Relaxed structures from a DFT study of the aqueous equilibrium [Bi(NH3)2(H2O)6]³⁺ + NH3 ⇌ [Bi(NH3)3(H2O)3]³⁺ + 3 H2O

They can include metastable forms and fragments. Learned potentials proposed many of the starting structures.

A dissolved species (1 Bi, 19 H, 3 N and 5 O atoms, charge +3, singlet), relaxed in B3LYP-D4 in a continuum of water:
28
pbc="F F F"
Bi 0.175 -0.108 -0.14
N -2.158 0.375 0.322
H -2.544 0.962 -0.423
H -2.718 -0.482 0.363
H -2.291 0.876 1.206
N 0.695 1.115 1.885
H -0.098 1.184 2.531
H 1.464 0.661 2.389
H 0.996 2.066 1.657
N -0.315 -1.707 1.634
H 0.537 -1.935 2.155
H -1.008 -1.376 2.311
H -0.669 -2.582 1.236
O -0.903 -2.158 -1.379
O -0.107 2.456 -0.69
O -0.801 0.224 -2.8
O 2.551 1.078 -0.691
O 2.209 -1.81 -0.125
H 2.512 2.034 -0.528
H 1.983 -2.736 0.06
H -1.138 -1.674 -2.194
H -0.742 2.96 -0.155
H -0.131 0.498 -3.447
H -0.428 2.537 -1.603
H -1.743 -2.491 -1.024
H 2.899 -1.586 0.521
H 3.303 0.762 -0.165
H -1.527 0.859 -2.905

A dissolved species (1 Bi, 15 H, 3 N and 3 O atoms, charge +3, singlet), relaxed in B3LYP-D4 in a continuum of water:
22
pbc="F F F"
Bi -0.066 -0.638 -0.15
N 0.063 1.343 -1.476
H 0.755 1.223 -2.224
H 0.329 2.174 -0.938
H -0.841 1.535 -1.92
N 1.742 0.369 1.023
H 2.234 1.076 0.467
H 2.422 -0.362 1.259
H 1.454 0.813 1.902
N -1.402 0.829 1.173
H -2.172 1.216 0.618
H -1.815 0.31 1.955
H -0.876 1.616 1.568
O -2.449 -0.754 -1.229
O 2.088 -1.207 -1.507
O 0.063 -1.882 2.131
H -2.78 0.067 -1.63
H -2.479 -1.413 -1.942
H 2.522 -0.472 -1.973
H 1.902 -1.868 -2.194
H -0.568 -2.621 2.16
H -0.128 -1.355 2.925

A dissolved species (1 Bi, 13 H, 3 N and 2 O atoms, charge +3, singlet), relaxed in B3LYP-D4 in a continuum of water:
19
pbc="F F F"
Bi 0.287 0.858 -0.361
N 0.229 -0.859 -2.019
H 1.09 -0.838 -2.577
H -0.558 -0.707 -2.66
H 0.135 -1.804 -1.629
N -1.03 -0.574 0.911
H -1.732 -0.017 1.412
H -0.483 -1.089 1.611
H -1.531 -1.259 0.333
N 2.101 -0.507 0.377
H 1.851 -1.496 0.483
H 2.452 -0.173 1.282
H 2.875 -0.452 -0.294
O 0.697 1.739 1.995
O -2.012 1.207 -1.411
H 0.066 2.437 2.243
H -2.643 0.467 -1.421
H -2.493 1.953 -1.015
H 0.699 1.115 2.741

A dissolved species (1 Bi, 15 H, 3 N and 3 O atoms, charge +3, singlet), relaxed in B3LYP-D4 in a continuum of water:
22
pbc="F F F"
Bi 0.119 -0.592 -0.251
N -1.912 0.333 0.588
H -2.149 1.24 0.17
H -2.679 -0.313 0.371
H -1.894 0.455 1.605
N 0.402 1.514 -1.334
H 1.178 2.056 -0.941
H 0.618 1.341 -2.321
H -0.437 2.104 -1.303
N 1.027 0.621 1.596
H 2.043 0.716 1.491
H 0.634 1.563 1.693
H 0.849 0.117 2.472
O -0.657 -2.18 1.673
O -1.378 -0.684 -2.373
O 2.614 -0.534 -1.024
H -0.62 -1.823 2.576
H -0.111 -2.984 1.698
H -1.729 -1.578 -2.517
H -2.154 -0.099 -2.401
H 3.192 0.118 -0.593
H 3.045 -1.391 -0.875

A dissolved species (1 Bi, 15 H, 3 N and 3 O atoms, charge +3, singlet), relaxed in B3LYP-D4 in a continuum of water:
22
pbc="F F F"
Bi -0.069 0.554 0.338
N 1.957 -0.622 -0.092
H 2.267 -0.511 -1.063
H 2.693 -0.238 0.511
H 1.895 -1.627 0.101
N -1.014 -1.604 0.71
H -1.654 -1.887 -0.039
H -1.556 -1.574 1.581
H -0.309 -2.342 0.813
N -0.492 -0.025 -1.94
H 0.017 0.609 -2.565
H -1.492 0.067 -2.15
H -0.212 -0.984 -2.172
O 1.539 2.279 -0.792
O 0.889 -0.018 2.672
O -2.666 0.876 0.342
H -3.151 0.502 -0.412
H 0.345 0.362 3.382
H 1.746 2.141 -1.732
H -2.897 1.82 0.347
H 0.992 -0.956 2.904
H 1.173 3.178 -0.744

A dissolved species with 12 outer waters (1 Bi, 43 H, 3 N and 17 O atoms, charge +3, singlet), relaxed in B3LYP-D4 in a continuum of water:
64
pbc="F F F"
Bi 0.096 -0.138 -0.336
N -2.236 0.296 0.206
H -2.494 1.278 0.088
H -2.84 -0.264 -0.402
H -2.43 0.034 1.18
N 0.425 1.041 1.728
H -0.359 1.653 1.977
H 0.581 0.399 2.512
H 1.258 1.625 1.621
N -0.838 -2.15 0.716
H -0.136 -2.873 0.887
H -1.304 -1.932 1.603
H -1.533 -2.535 0.068
O 0.525 -2.461 -1.953
O -0.236 2.427 -0.747
O -1.271 -0.044 -2.688
O 2.512 1.041 -1.08
O 1.987 -1.381 1.021
H 2.515 1.942 -0.676
H 2.111 -2.284 0.623
H 0.77 -2.052 -2.813
H -0.986 2.844 -0.247
H -0.621 -0.415 -3.331
H -0.393 2.59 -1.711
H -0.421 -2.708 -2.053
H 2.864 -0.943 0.93
H 3.273 0.575 -0.669
H -1.329 0.898 -2.943
O -1.954 -0.642 3.173
H -2.583 -1.147 3.739
H -1.054 -0.91 3.455
O -2.144 3.51 0.826
H -3.047 3.67 0.514
H -2.238 3.003 1.67
O 2.01 1.398 -3.708
H 2.312 1.275 -2.77
H 2.763 1.768 -4.192
O 0.739 -1.444 3.515
H 1.356 -1.321 4.252
H 1.299 -1.528 2.709
O 4.439 -0.228 0.468
H 4.896 0.364 1.086
H 5.117 -0.85 0.159
O 2.137 3.57 -0.09
H 2.209 3.673 0.871
H 1.201 3.295 -0.253
O -2.277 -2.555 -1.963
H -2.826 -3.03 -2.605
H -2.225 -1.634 -2.291
O -2.303 2.07 3.151
H -2.179 1.091 3.233
H -1.913 2.453 3.95
O -0.472 2.549 -3.435
H -0.635 3.364 -3.932
H 0.444 2.256 -3.661
O 2.081 -3.786 -0.197
H 2.933 -4.062 -0.566
H 1.564 -3.422 -0.958
O 0.82 -0.975 -4.236
H 0.788 -1.227 -5.171
H 1.347 -0.138 -4.181
O -3.782 -2.003 4.748
H -4.685 -1.91 4.405
H -3.632 -2.961 4.777

A dissolved species with 12 outer waters (1 Bi, 39 H, 3 N and 15 O atoms, charge +3, singlet), relaxed in B3LYP-D4 in a continuum of water:
58
pbc="F F F"
Bi 0.082 -1.027 -0.22
N -1.89 0.218 0.295
H -2.144 0.829 -0.486
H -2.648 -0.463 0.398
H -1.866 0.782 1.157
N 0.726 0.898 -1.443
H 1.719 1.098 -1.254
H 0.61 0.746 -2.455
H 0.178 1.734 -1.206
N 0.883 0.224 1.634
H 1.903 0.176 1.687
H 0.606 1.213 1.564
H 0.491 -0.155 2.503
O -1.199 -2.401 1.575
O -1.678 -1.49 -2.127
O 2.669 -1.383 -0.362
H -1.298 -1.843 2.389
H -0.56 -3.127 1.81
H -2.348 -2.022 -1.624
H -2.096 -0.637 -2.388
H 3.116 -0.505 -0.328
H 2.896 -1.839 0.483
O -1.853 1.828 2.858
H -2.623 2.389 3.031
H -1.185 2.398 2.41
O 2.732 3.349 1.13
H 3.043 4.184 0.746
H 3.106 3.337 2.026
O -0.038 0.616 -4.314
H 0.264 1.018 -5.142
H 0.029 -0.364 -4.436
O 3.532 1.223 -0.469
H 4.317 1.499 -0.965
H 3.319 1.971 0.137
O -1.225 -0.7 3.677
H -1.559 -0.923 4.558
H -1.541 0.215 3.485
O 2.985 -2.677 2.061
H 3.805 -3.177 2.201
H 2.955 -2.039 2.793
O -2.257 1.148 -2.826
H -1.529 1.049 -3.49
H -3.055 1.342 -3.34
O -3.117 -2.994 -0.38
H -4.004 -2.709 -0.112
H -2.545 -2.831 0.404
O -1.283 3.249 -1.247
H -1.699 2.592 -1.852
H -0.995 3.979 -1.816
O 0.03 -2.11 -4.175
H -0.646 -2.058 -3.459
H -0.386 -2.621 -4.886
O -0.059 3.119 1.282
H -0.441 3.172 0.38
H 0.903 3.3 1.197
O 0.695 -4.262 2.013
H 0.643 -4.791 2.824
H 1.53 -3.745 2.092
